Relaxed structures from a DFT study of these cases:
- N on O's site with added F near the interface of amorphous Al2O3 on amorphous InGaZnO4
- N on O's site near the interface of amorphous Al2O3 on amorphous InGaZnO4

They can include metastable forms and reference structures, such as a clean host or a free molecule. Learned potentials proposed many of the starting structures, and made any amorphous part.

A periodic cell (Al52Ga20In20NO157Zn20, charge +4, net moment 1 μB), relaxed in r2SCAN:
270
Lattice="11 0 0 0 11 0 0 0 25.6374" pbc="T T T"
Ga 8.36 3.708 0.211
O 7.546 9.504 0.235
O 0.301 9.927 0.267
In 2.526 3.896 0.485
Zn 3.54 0.534 0.723
O 5.704 7.16 0.703
Zn 6.968 0.281 0.803
Ga 5.775 5.264 1.037
O 9.003 5.308 1.028
In 9.397 9.121 1.031
In 3.58 7.495 1.107
O 5.829 3.223 1.175
In 10.963 6.14 1.161
O 1.405 7.714 1.172
O 3.88 5.283 1.425
O 9.005 2.655 1.628
Zn 10.909 2.913 1.6
O 0.38 0.997 1.74
O 3.072 2.201 1.686
O 3.349 9.797 1.653
Zn 1.452 9.631 1.882
O 0.937 4.44 2.156
O 8.727 10.665 2.425
O 5.856 0.408 2.472
O 9.519 7.603 2.519
Ga 5.807 2.254 2.662
Zn 8.426 5.828 2.833
O 6.37 5.461 2.883
Ga 10.314 0.332 3.056
O 4.173 7.527 3.14
Zn 4.271 4.856 3.32
Ga 2.792 2.049 3.473
Zn 8.821 2.901 3.529
O 0.327 9.748 3.518
In 4.237 9.805 3.549
O 0.813 6.7 3.71
O 4.523 2.894 3.916
O 7.076 2.318 4.018
O 9.7 4.589 3.978
Ga 0.856 4.835 4.014
Ga 10.562 8.031 3.991
In 7.303 10.863 4.092
O 2.93 0.392 4.207
Zn 2.618 7.14 4.247
In 6.037 7.142 4.232
O 6.046 9.212 4.312
O 1.545 3.012 4.415
O 10.023 1.438 4.504
O 2.899 5.238 4.621
O 7.991 6.769 4.992
Zn 1.564 10.238 5.015
O 2.885 8.841 5.101
O 8.693 9.992 5.42
Ga 5.607 2.347 5.473
Zn 0.197 2.662 5.744
O 6.339 0.713 5.821
O 10.553 8.085 5.817
In 9.058 5.107 5.886
O 0.48 4.89 6.011
O 4.998 6.817 6.052
O 6.306 4.022 6.237
In 2.683 4.052 6.331
In 9.71 0.421 6.466
O 4.061 2.342 6.558
In 8.554 8.194 6.568
O 0.802 10.755 6.736
N 7.529 3.899 6.804
Zn 0.342 6.628 6.865
In 3.861 8.311 6.882
Zn 2.721 0.915 7.119
O 9.816 2.478 7.109
O 1.518 2.553 7.276
O 4.071 10.366 7.332
Zn 5.407 5.562 7.387
O 9.354 6.345 7.581
O 1.762 7.732 7.625
In 6.275 10.781 7.644
O 6.955 8.753 7.766
Ga 0.825 9.342 7.947
O 3.875 4.535 8.015
O 8.353 0.331 8.092
In 8.037 2.463 8.426
Ga 4.332 2.722 8.51
O 6.008 1.886 8.583
O 10.133 9.089 8.669
In 0.158 3.068 8.836
O 4.26 8.239 9.01
O 3.312 1.162 9.119
Zn 8.382 5.557 9.138
O 6.193 5.874 9.159
Ga 3.86 10.171 9.254
O 1.969 9.761 9.391
O 10.891 1.161 9.644
O 9.212 3.838 9.55
Zn 2.311 7.583 9.578
In 6.35 8.133 9.673
O 5.679 10.368 9.778
In 9.334 10.879 9.946
Zn 1.628 0.558 10.099
O 1.551 3.89 10.134
Ga 10.025 7.926 10.173
O 4.512 3.411 10.34
Ga 4.814 5.244 10.326
O 8.312 7.157 10.29
O 0.537 6.946 10.373
Zn 6.029 1.257 10.489
O 8.002 1.436 10.517
O 3.314 6.38 10.714
Ga 2.878 3.022 11.201
O 9.798 9.394 11.327
In 1.298 5.428 11.636
O 2.179 1.419 11.698
In 9.04 2.694 11.767
O 3.438 9.347 11.782
O 5.549 5.925 11.945
Ga 4.294 7.515 11.941
O 5.956 8.487 11.944
Zn 7.608 6.34 12.048
O 5.211 1.227 12.201
O 10.713 3.819 12.293
O 8.262 4.582 12.417
Zn 5.035 10.331 12.396
O 2.858 4.266 12.535
O 10.147 1.094 12.763
Ga 0.975 1.218 13.054
Ga 9.844 8.977 13.123
O 8.354 7.777 13.259
Ga 2.334 9.105 13.282
Zn 4.383 4.936 13.428
O 0.589 8.278 13.391
O 3.318 7.319 13.458
Ga 5.94 2.051 13.632
O 0.562 5.632 13.618
O 7.814 2.196 13.67
Ga 6.74 8.471 13.79
O 5.926 3.866 13.924
O 1.569 10.726 13.892
O 6.277 10.219 14.05
Al 7.777 4.085 14.071
Al 0.048 4.047 14.173
O 0.997 2.559 14.263
Al 0.671 7.009 14.643
O 9.53 9.963 14.618
In 9.329 1.085 14.796
O 9.415 3.79 14.886
O 7.499 5.611 15.031
O 3.179 9.237 15.046
O 5.774 7.634 15.222
O 5.351 1.49 15.326
O 4.175 5.711 15.331
Al 3.701 7.523 15.295
O 10.251 7.253 15.633
Al 2.011 10.431 15.633
O 2.024 6.791 15.7
Al 6.2 10.963 15.655
O 3.095 3.422 15.801
Al 5.868 5.738 15.836
Al 1.433 2.534 16.042
O 0.683 4.293 16.017
Al 2.487 5.069 16.06
Al 8.679 6.513 16.053
Al 9.873 8.997 16.091
O 7.837 0.364 16.209
O 2.272 1.011 16.267
Al 4.629 2.791 16.374
O 8.223 8.267 16.361
O 0.529 9.666 16.35
O 10.564 1.896 16.456
Al 9.806 3.573 16.704
O 5.79 4.124 16.739
O 5.573 9.783 16.798
Al 6.558 8.254 16.944
O 8.965 5.175 17.216
O 8.102 2.834 17.282
O 3.996 7.691 17.273
O 6.685 6.415 17.38
Al 7.3 4.358 17.632
O 2.771 10.176 17.667
Al 7.923 1.167 17.784
O 2.498 5.236 17.834
O 4.333 1.949 17.878
Al 4.237 9.333 17.853
O 1.564 2.587 18.032
Al 2.674 1.074 18.106
Al 1.03 9.598 18.056
Al 2.771 6.897 18.299
O 10.361 3.532 18.508
O 1.383 7.943 18.535
O 10.2 9.097 18.508
Al 10.924 1.788 18.639
O 6.516 0.555 18.668
Al 1.194 4.288 18.666
O 6.793 8.528 18.729
O 0.911 0.204 18.83
O 9.358 0.813 18.75
O 0.164 5.725 19.089
Al 7.24 6.812 19.164
Al 10.717 7.443 19.202
O 7.488 4.774 19.346
Al 9.461 5.022 19.285
Al 5.137 1.553 19.429
O 8.991 6.841 19.383
O 4.59 9.381 19.646
Al 9.505 10.297 19.645
Al 6.423 9.996 19.804
O 3.392 0.929 19.853
O 3.511 6.758 19.9
O 1.966 4.183 20.322
O 5.96 2.861 20.427
O 5.987 6.431 20.377
O 0.472 1.914 20.451
O 8.032 10.186 20.54
Al 1.006 0.201 20.717
Al 4.863 7.793 20.749
Al 6.15 4.67 20.794
O 5.606 0.397 20.905
O 2.156 9.801 20.871
Al 3.827 10.559 20.943
O 9.717 4.611 21.016
Al 2.982 5.475 20.97
O 0.164 7.552 20.994
O 10.515 10.284 21.059
Al 1.364 2.973 21.481
O 6.198 8.823 21.491
O 4.373 4.617 21.665
Al 6.531 1.735 21.768
Al 0.009 5.665 21.836
Al 1.764 8.278 21.824
O 1.733 6.35 21.945
O 3.627 8.157 22.05
Al 7.625 9.588 22.152
O 8.212 2.242 22.252
O 7.173 4.816 22.312
Al 8.779 4.012 22.412
O 1.013 0.472 22.539
O 2.741 2.424 22.502
O 0.569 4.027 22.631
O 3.909 10.915 22.779
Al 4.145 3.394 22.943
Al 10.641 10.227 22.873
O 9.102 9.057 22.977
O 7.08 0.073 23.126
O 5.598 2.386 23.142
O 9.877 6.03 23.102
Al 2.494 0.836 23.325
O 0.824 8.874 23.294
Al 6.619 5.749 23.724
O 5.051 6.402 23.683
Al 4.177 7.871 23.68
Al 8.443 1.314 23.791
Al 9.3 7.473 23.805
Al 5.368 10.806 23.805
O 9.959 0.447 24.168
O 9.317 3.64 24.151
O 7.598 7.167 24.225
Al 0.085 3.97 24.305
O 5.362 9.099 24.286
O 4.059 3.486 24.712
O 2.839 7.997 24.794
O 2.154 0.551 24.99
Al 5.702 2.618 25.049
Al 1.06 8.399 25.046
O 6.723 4.583 25.095
O 7.499 1.925 25.176
O 1.028 5.159 25.202
Al 6.563 8.207 25.241
O 5.196 0.794 25.281
O 0.548 2.588 25.322
O 10.291 7.694 25.261
Al 0.433 0.755 25.5

A periodic cell (Al52Ga20In20NO157Zn20, charge +4, net moment 1 μB), relaxed in r2SCAN:
270
Lattice="11 0 0 0 11 0 0 0 25.6374" pbc="T T T"
Ga 8.314 3.695 0.298
O 7.576 9.489 0.256
O 0.31 9.915 0.294
In 2.557 3.899 0.475
Zn 6.947 0.265 0.702
Zn 3.573 0.516 0.704
O 5.713 7.173 0.698
Ga 5.803 5.288 1.009
O 8.973 5.286 1.076
In 10.937 6.137 1.15
In 3.578 7.486 1.102
In 9.415 9.094 1.076
O 5.935 3.218 1.178
O 1.4 7.692 1.164
O 3.913 5.278 1.407
O 9.087 2.601 1.602
O 3.382 9.777 1.611
O 3.169 2.211 1.661
Zn 10.984 2.896 1.654
O 0.459 0.986 1.781
Zn 1.499 9.6 1.895
O 0.932 4.482 2.174
O 5.885 0.347 2.403
O 8.841 10.604 2.495
Ga 5.857 2.178 2.634
O 9.61 7.542 2.562
O 6.373 5.45 2.874
Zn 8.47 5.774 2.934
Ga 10.424 0.279 3.108
O 4.206 7.586 3.116
Zn 4.423 4.777 3.279
Ga 2.906 2.01 3.448
Zn 8.862 2.818 3.486
In 4.332 9.815 3.494
O 0.441 9.715 3.567
O 0.979 6.741 3.797
O 4.641 2.848 3.922
O 7.16 2.139 3.975
Ga 1.175 4.883 3.987
Ga 10.669 8.008 4.022
O 3.001 0.342 4.133
O 9.517 4.5 4.122
In 7.38 10.844 4.113
In 6.038 7.159 4.195
O 6.138 9.201 4.247
O 1.657 2.985 4.342
Zn 2.785 7.164 4.371
O 10.101 1.402 4.543
O 3.07 5.217 4.554
O 7.905 6.692 5.059
Zn 1.699 10.242 5.067
O 3.047 8.868 5.216
Ga 5.789 2.353 5.511
O 8.735 9.987 5.492
Zn 0.113 2.807 5.593
O 6.289 0.616 5.822
O 10.558 8.043 5.847
O 0.73 4.808 5.91
In 8.585 4.809 5.936
O 5.055 6.826 6.055
In 2.715 3.915 6.24
O 6.732 3.806 6.33
In 9.765 0.448 6.509
O 4.139 2.281 6.547
In 8.548 8.147 6.571
Zn 0.288 6.474 6.717
O 0.8 10.669 6.734
O 9.548 2.787 6.939
Zn 5.517 5.238 6.951
In 3.937 8.271 7.016
O 1.404 2.411 7.105
Zn 2.741 0.895 7.271
O 9.357 6.118 7.416
O 1.766 7.597 7.601
O 4.004 10.342 7.63
In 6.206 10.8 7.698
O 3.924 4.564 7.822
O 6.966 8.771 7.84
Ga 0.796 9.203 7.876
O 8.349 0.409 8.078
In 8.005 2.522 8.44
Ga 4.41 2.839 8.431
O 6.039 1.897 8.555
O 10.085 9.012 8.594
In 0.193 3.044 8.71
N 6.701 5.294 8.705
O 3.192 1.498 9.213
Zn 8.795 5.563 9.182
O 4.305 8.099 9.152
O 10.849 1.082 9.345
O 1.893 9.66 9.377
O 5.97 5.923 9.493
Zn 2.228 7.24 9.469
O 9.333 3.767 9.553
Ga 3.797 9.889 9.573
In 6.412 8.273 9.799
O 1.636 3.877 9.934
O 5.639 10.409 9.871
Zn 1.493 0.413 10.022
In 9.265 10.946 9.954
Ga 10.017 7.952 10.144
O 4.642 3.366 10.282
O 0.374 6.758 10.251
O 8.304 7.136 10.258
Zn 5.993 1.391 10.516
O 7.985 1.529 10.539
Ga 2.871 2.716 10.813
O 3.124 6.358 10.893
Ga 4.43 4.957 11.142
O 9.762 9.421 11.273
In 1.211 5.236 11.549
O 2.009 1.312 11.601
O 3.453 9.441 11.657
In 9.099 2.829 11.754
Zn 7.552 6.319 12.045
Ga 4.259 7.543 11.971
O 5.94 8.562 11.976
O 5.509 6.081 12.062
O 5.171 1.253 12.231
O 10.825 3.799 12.239
O 3.099 4.071 12.236
O 8.018 4.526 12.344
Zn 5.102 10.366 12.386
O 10.071 1.108 12.743
Ga 0.891 1.277 13.026
Ga 9.817 8.967 13.071
O 8.321 7.779 13.213
Ga 2.321 9.21 13.246
O 0.573 8.288 13.275
O 3.254 7.523 13.475
O 0.912 5.549 13.645
Ga 5.929 2.02 13.68
O 7.776 2.229 13.757
Ga 6.726 8.48 13.808
O 1.504 10.773 13.887
O 5.78 3.828 13.952
Al 0.043 4.053 14.029
Al 7.683 4.099 14.03
Zn 3.893 4.303 13.951
O 6.295 10.243 14.076
O 1.048 2.604 14.246
Al 0.729 7.021 14.526
O 9.497 9.954 14.558
In 9.271 1.067 14.772
O 9.419 3.95 14.802
O 7.415 5.619 14.995
O 3.173 9.347 15.066
O 5.743 7.662 15.229
O 4.074 5.779 15.336
Al 3.646 7.609 15.309
O 5.316 1.476 15.381
O 10.235 7.245 15.435
Al 1.966 10.485 15.639
O 3.112 3.497 15.705
O 1.958 6.9 15.747
Al 6.19 10.963 15.692
Al 5.791 5.782 15.807
Al 8.694 6.486 15.924
Al 1.348 2.551 16.032
Al 9.865 8.97 15.991
O 0.671 4.311 16.069
Al 2.377 5.157 16.092
O 7.836 0.351 16.227
O 2.248 1.068 16.27
O 8.238 8.223 16.332
O 10.512 1.942 16.352
Al 4.619 2.802 16.409
O 0.478 9.689 16.353
Al 9.788 3.627 16.637
O 5.737 4.162 16.726
O 5.569 9.776 16.816
Al 6.567 8.25 16.95
O 8.068 2.881 17.21
O 8.943 5.222 17.165
O 3.952 7.726 17.271
O 6.621 6.422 17.383
Al 7.272 4.418 17.585
O 2.732 10.217 17.672
Al 7.908 1.221 17.77
O 2.493 5.262 17.849
Al 4.2 9.363 17.841
O 4.278 2.01 17.917
O 1.521 2.617 18.026
Al 2.631 1.103 18.124
Al 0.983 9.624 18.069
Al 2.746 6.933 18.312
O 10.314 3.553 18.479
O 6.49 0.601 18.637
Al 1.154 4.325 18.642
O 1.366 7.98 18.568
O 10.194 9.126 18.573
O 9.338 0.866 18.75
Al 10.893 1.837 18.696
O 6.805 8.545 18.724
O 0.877 0.244 18.835
O 0.129 5.762 19.002
Al 7.221 6.824 19.159
Al 10.692 7.469 19.225
O 7.486 4.782 19.316
Al 9.441 5.05 19.254
O 8.969 6.858 19.402
Al 5.122 1.581 19.452
O 4.571 9.39 19.628
Al 9.486 10.347 19.657
Al 6.404 10.018 19.782
O 3.34 0.953 19.869
O 3.488 6.782 19.909
O 1.915 4.23 20.321
O 5.966 6.427 20.363
O 0.454 1.946 20.47
O 5.98 2.852 20.456
O 8.005 10.24 20.528
Al 0.999 0.224 20.724
Al 4.859 7.805 20.741
Al 6.153 4.661 20.78
O 5.569 0.401 20.867
O 2.129 9.806 20.866
Al 3.809 10.568 20.929
O 9.748 4.651 20.982
Al 2.974 5.49 20.97
O 0.142 7.509 21.028
O 10.487 10.342 21.079
Al 1.359 3.003 21.487
O 6.2 8.825 21.468
O 4.363 4.622 21.648
Al 6.578 1.678 21.815
Al 1.757 8.295 21.833
Al 0.003 5.684 21.856
O 1.735 6.36 21.982
O 3.623 8.18 22.049
Al 7.606 9.636 22.142
O 8.254 2.311 22.237
O 7.178 4.858 22.295
Al 8.805 4.11 22.391
O 1.019 0.495 22.538
O 2.734 2.457 22.515
O 0.544 4.033 22.649
O 3.893 10.929 22.763
Al 4.162 3.407 22.934
Al 10.627 10.263 22.886
O 7 0.112 23.03
O 9.085 9.079 22.981
O 5.62 2.422 23.137
O 9.794 5.965 23.113
Al 2.497 0.855 23.324
O 0.805 8.89 23.299
Al 6.604 5.77 23.706
O 5.03 6.406 23.68
Al 4.173 7.886 23.678
Al 9.279 7.478 23.79
Al 5.364 10.813 23.765
Al 8.691 1.659 23.855
O 10.019 0.513 24.201
O 9.34 3.508 24.163
O 7.583 7.18 24.217
Al 0.112 3.931 24.331
O 5.362 9.113 24.287
O 4.083 3.499 24.709
O 2.83 7.997 24.786
O 2.174 0.536 24.987
Al 5.724 2.626 25.025
Al 1.057 8.402 25.048
O 6.738 4.6 25.073
O 5.211 0.806 25.246
O 7.519 1.946 25.172
O 1.016 5.152 25.209
O 10.28 7.682 25.248
Al 6.567 8.225 25.241
O 0.612 2.583 25.362
Al 0.473 0.74 25.538

A periodic cell (Al52Ga20In20NO157Zn20, charge +4, net moment 1 μB), relaxed in r2SCAN:
270
Lattice="11 0 0 0 11 0 0 0 25.6374" pbc="T T T"
Ga 8.306 3.651 0.252
O 7.566 9.455 0.295
O 0.277 9.893 0.285
In 2.537 3.871 0.475
Zn 6.884 0.216 0.705
Zn 3.536 0.511 0.661
O 5.705 7.161 0.709
O 8.982 5.266 0.949
Ga 5.765 5.262 0.981
In 10.946 6.114 1.079
In 3.553 7.49 1.112
In 9.411 9.06 1.105
O 5.902 3.165 1.202
O 1.39 7.685 1.157
O 3.892 5.264 1.435
O 9.027 2.6 1.607
O 3.358 9.8 1.598
O 3.133 2.183 1.653
Zn 10.937 2.846 1.676
O 0.387 0.929 1.77
Zn 1.48 9.611 1.877
O 0.868 4.463 2.178
O 5.872 0.267 2.445
O 9.682 7.447 2.525
Ga 5.847 2.1 2.648
O 8.819 10.425 2.695
O 6.389 5.442 2.831
Zn 8.477 5.697 2.766
O 4.248 7.68 3.1
Ga 10.405 0.228 3.157
Zn 4.439 4.709 3.278
Ga 2.885 1.973 3.435
Zn 8.831 2.774 3.498
In 4.351 9.877 3.452
O 0.48 9.676 3.586
O 1.157 6.728 3.848
O 4.631 2.796 3.929
O 7.113 2.078 4.03
Ga 1.202 4.859 3.965
In 6.117 7.242 3.994
Ga 10.774 7.918 3.967
O 9.315 4.532 4.104
O 3.01 0.34 4.189
O 1.628 2.931 4.318
O 10.003 1.448 4.435
In 7.499 10.886 4.418
O 3.096 5.132 4.584
Zn 2.969 7.121 4.574
O 6.037 9.3 4.615
O 7.875 6.905 5.043
Zn 1.723 10.161 5.09
O 3.159 8.892 5.299
Ga 5.807 2.365 5.539
Zn 0.003 2.621 5.583
O 0.597 4.649 5.832
In 8.365 5.016 5.828
O 4.999 6.795 5.759
O 10.542 7.92 5.766
O 8.847 10.151 5.861
O 6.422 0.73 6.103
In 2.595 3.804 6.182
O 6.618 3.926 6.307
O 4.168 2.39 6.59
In 8.622 8.205 6.613
In 4.808 8.685 6.594
Zn 5.242 5.236 6.706
Zn 0.167 6.312 6.66
O 0.978 10.479 6.851
O 1.398 2.27 7.054
O 9.645 2.387 7.161
In 9.948 0.185 7.278
Zn 2.728 0.785 7.3
O 9.227 6.064 7.425
O 1.593 7.182 7.649
O 6.787 8.772 7.647
O 4.137 10.426 7.682
O 3.735 4.702 7.834
Ga 0.971 8.884 7.871
In 6.292 10.939 8.022
Ga 4.344 2.889 8.421
O 10.143 8.913 8.408
In 8.063 2.517 8.557
O 6.365 5.668 8.597
O 8.302 0.298 8.669
O 6.025 2.018 8.692
In 0.272 2.909 8.712
Zn 2.96 6.412 8.756
O 4.377 7.874 8.774
N 7.063 4.863 9.118
O 3.102 1.658 9.189
O 10.856 0.909 9.336
Zn 9.342 5.626 9.328
O 1.937 9.583 9.325
Ga 3.776 9.568 9.432
O 9.508 3.732 9.594
In 6.329 8.07 9.658
O 1.601 3.989 9.894
Zn 1.585 0.305 9.997
O 5.564 10.103 9.954
O 8.175 7.268 10.149
Ga 9.879 8.134 10.073
O 4.593 3.499 10.248
O 10.758 6.558 10.335
In 9.278 0.324 10.632
O 7.862 1.896 10.743
Zn 5.916 1.995 10.698
Ga 2.763 2.803 10.794
O 2.994 6.388 10.752
Ga 4.297 5.057 11.152
O 5.581 6.332 11.289
O 9.785 9.46 11.343
O 1.934 1.358 11.53
In 1.133 5.42 11.501
O 3.428 9.393 11.579
In 9.128 3.162 11.768
Ga 4.249 7.642 11.902
Zn 7.604 6.529 11.972
Zn 5.218 10.401 12.081
O 3.088 4.122 12.245
O 5.901 8.586 12.204
O 5.161 1.276 12.264
O 10.928 3.842 12.263
O 7.994 4.747 12.4
O 10.028 1.137 12.548
Ga 0.862 1.28 12.985
Ga 9.84 8.937 13.143
Ga 2.341 9.193 13.209
O 8.31 7.845 13.277
O 0.6 8.289 13.281
O 3.298 7.462 13.424
O 0.916 5.616 13.627
Ga 5.962 1.996 13.731
O 7.803 2.313 13.806
O 5.772 3.844 13.813
O 1.508 10.781 13.822
Ga 6.714 8.603 13.907
Zn 3.881 4.246 13.983
Al 7.658 4.186 14.049
Al 0.091 4.111 14.072
O 6.424 10.392 14.137
O 1.001 2.576 14.228
Al 0.724 7.053 14.563
O 9.549 10.006 14.593
In 9.221 1.079 14.793
O 9.423 4.057 14.783
O 7.362 5.662 15.03
O 3.153 9.335 15.003
O 4.077 5.778 15.327
Al 3.659 7.613 15.29
O 5.71 7.708 15.276
O 5.348 1.535 15.44
O 10.229 7.3 15.46
Al 1.967 10.497 15.593
O 3.11 3.498 15.699
O 1.976 6.916 15.744
Al 6.213 0.012 15.765
Al 5.765 5.837 15.869
Al 8.684 6.522 15.917
Al 1.323 2.55 16.023
O 0.691 4.33 15.994
Al 2.388 5.175 16.092
Al 9.857 9.021 16.086
O 2.235 1.075 16.248
O 7.864 0.365 16.298
O 10.478 1.982 16.299
O 8.204 8.257 16.316
O 0.509 9.705 16.329
Al 4.603 2.828 16.457
Al 9.751 3.654 16.627
O 5.722 4.189 16.727
O 5.55 9.803 16.837
Al 6.551 8.277 16.977
O 8.047 2.911 17.205
O 8.921 5.249 17.153
O 3.939 7.73 17.282
O 6.598 6.446 17.418
Al 7.258 4.451 17.596
O 2.742 10.236 17.651
Al 7.899 1.266 17.818
O 2.496 5.266 17.844
O 4.243 2.033 17.948
Al 4.189 9.364 17.86
O 1.5 2.633 18.003
Al 1.001 9.64 18.046
Al 2.609 1.103 18.124
Al 2.734 6.937 18.339
O 10.303 3.568 18.454
O 10.167 9.148 18.478
O 6.467 0.631 18.644
O 1.366 8.008 18.568
Al 10.889 1.863 18.724
Al 1.154 4.348 18.657
O 6.795 8.567 18.738
O 0.875 0.259 18.812
O 9.339 0.898 18.765
O 0.118 5.789 18.914
Al 9.444 5.088 19.235
Al 7.213 6.844 19.182
O 7.48 4.796 19.323
Al 10.692 7.493 19.258
O 8.956 6.884 19.372
Al 5.091 1.583 19.479
O 4.559 9.388 19.637
Al 9.477 10.349 19.628
Al 6.386 10.03 19.8
O 3.318 0.935 19.88
O 3.467 6.774 19.938
O 1.902 4.255 20.333
O 5.959 6.436 20.379
O 0.464 1.95 20.462
O 5.971 2.857 20.455
O 8 10.254 20.513
Al 0.998 0.214 20.712
Al 6.153 4.665 20.793
Al 4.848 7.808 20.754
O 5.556 0.404 20.88
O 9.777 4.701 20.947
O 2.102 9.78 20.852
Al 3.774 10.534 20.944
Al 2.967 5.5 21.044
O 0.127 7.499 21.003
O 10.475 10.351 21.046
Al 1.337 3.019 21.492
O 6.201 8.838 21.463
O 4.379 4.612 21.664
Al 6.581 1.694 21.807
Al 0.044 5.767 21.837
Al 1.703 8.214 21.792
O 3.622 8.214 22.041
O 1.806 6.306 22.119
Al 7.613 9.642 22.13
O 8.256 2.327 22.215
O 7.197 4.858 22.295
Al 8.861 4.153 22.38
O 1.005 0.485 22.52
O 2.711 2.465 22.522
O 0.47 3.999 22.64
O 3.878 10.933 22.767
Al 4.152 3.396 22.941
Al 10.623 10.241 22.856
O 7.015 0.12 23.028
O 9.075 9.07 22.972
O 5.607 2.403 23.14
O 9.788 5.943 23.102
Al 2.472 0.852 23.313
O 0.793 8.875 23.285
Al 6.598 5.754 23.702
O 5.035 6.423 23.692
Al 4.155 7.894 23.669
Al 5.364 10.815 23.744
Al 8.664 1.635 23.822
Al 9.276 7.464 23.771
O 10.003 0.5 24.18
O 9.322 3.488 24.165
O 7.585 7.157 24.224
Al 0.096 3.902 24.326
O 5.369 9.115 24.278
O 4.072 3.479 24.72
O 2.832 8.017 24.799
O 2.13 0.525 24.971
Al 5.716 2.609 25.03
Al 1.048 8.401 25.027
O 6.69 4.562 25.068
O 5.199 0.784 25.247
O 7.501 1.918 25.16
O 1.037 5.116 25.188
O 10.276 7.667 25.231
Al 6.557 8.204 25.23
O 0.578 2.565 25.384
Al 0.425 0.72 25.523
